Relaxed crystal structures

Y2Si2O7 (C2/m), relaxed in r2SCAN:
{"group": "C2/m", "cell": {"a": 6.885, "b": 8.993, "c": 4.734, "beta": 101.81}, "sites": [["Y", "4g", 0, 0.3066, 0], ["Si", "4i", 0.2178, 0, 0.4127], ["O", "2c", 0, 0, 0.5], ["O", "4i", 0.3797, 0, 0.7142], ["O", "8j", 0.2356, 0.1489, 0.2224]]}

Y2SiO5 (C2/c), relaxed in r2SCAN:
{"group": "C2/c", "cell": {"a": 14.437, "b": 6.745, "c": 10.434, "beta": 122.21}, "sites": [["Y", "8f", 0.5368, 0.7554, 0.4656], ["Y", "8f", 0.1416, 0.3772, 0.8355], ["Si", "8f", 0.3186, 0.5905, 0.1928], ["O", "8f", 0.4102, 0.5029, 0.3589], ["O", "8f", 0.3807, 0.7862, 0.179], ["O", "8f", 0.2037, 0.6468, 0.1755], ["O", "8f", 0.2993, 0.4314, 0.0635], ["O", "8f", 0.0177, 0.4048, 0.8973]]}

Y2GeO5 (C2/c), relaxed in r2SCAN:
{"group": "C2/c", "cell": {"a": 14.893, "b": 6.845, "c": 10.475, "beta": 121.89}, "sites": [["Y", "8f", 0.5351, 0.758, 0.4649], ["Y", "8f", 0.1375, 0.3722, 0.8372], ["Ge", "8f", 0.3152, 0.5945, 0.1916], ["O", "8f", 0.416, 0.505, 0.3663], ["O", "8f", 0.3833, 0.7973, 0.1766], ["O", "8f", 0.1962, 0.6545, 0.1758], ["O", "8f", 0.2957, 0.4253, 0.054], ["O", "8f", 0.0168, 0.4027, 0.8972]]}

Lu3YO6 (Ia-3), relaxed in r2SCAN:
{"group": "Ia-3", "cell": {"a": 10.446}, "sites": [["Y", "8b", 0.25, 0.25, 0.25], ["Lu", "24d", 0.9677, 0, 0.25], ["O", "48e", 0.3929, 0.1507, 0.3804]]}

LuYO3 (R-3), relaxed in r2SCAN:
{"group": "R-3", "cell": {"a": 5.717, "c": 14.994}, "sites": [["Y", "6c", 0, 0, 0.3595], ["Lu", "6c", 0, 0, 0.144], ["O", "18f", 0.2963, 0.0057, 0.2492]]}

YAsO4 (I41/a), relaxed in r2SCAN:
{"group": "I4_1/a", "origin": 2, "cell": {"a": 4.998, "c": 11.223}, "sites": [["Y", "4b", 0, 0.25, 0.625], ["As", "4a", 0, 0.25, 0.125], ["O", "16f", 0.1467, -0.0006, 0.2038]]}

YAsO4 (P21/c), relaxed in r2SCAN:
{"group": "P2_1/n", "cell": {"a": 6.698, "b": 6.937, "c": 6.626, "beta": 105.32}, "sites": [["Y", "4e", 0.278, 0.1453, 0.0857], ["As", "4e", 0.3011, 0.1594, 0.6123], ["O", "4e", 0.2586, 0.993, 0.4195], ["O", "4e", 0.3982, 0.3498, 0.5113], ["O", "4e", 0.4806, 0.1026, 0.8365], ["O", "4e", 0.1074, 0.2102, 0.7226]]}

YAsO4 (Cmcm), relaxed in r2SCAN:
{"group": "Cmcm", "cell": {"a": 5.653, "b": 8.31, "c": 7.393}, "sites": [["Y", "4a", 0, 0, 0], ["As", "4c", 0, 0.3651, 0.25], ["O", "8f", 0, 0.2619, 0.0569], ["O", "8g", 0.2513, 0.4799, 0.25]]}

YAsO4 (P4/nbm), relaxed in r2SCAN:
{"group": "P4/nbm", "origin": 2, "cell": {"a": 5.461, "c": 4.674}, "sites": [["Y", "2a", 0.25, 0.25, 0], ["As", "2d", 0.75, 0.25, 0.5], ["O", "8m", 0.0818, 0.9182, 0.2625]]}
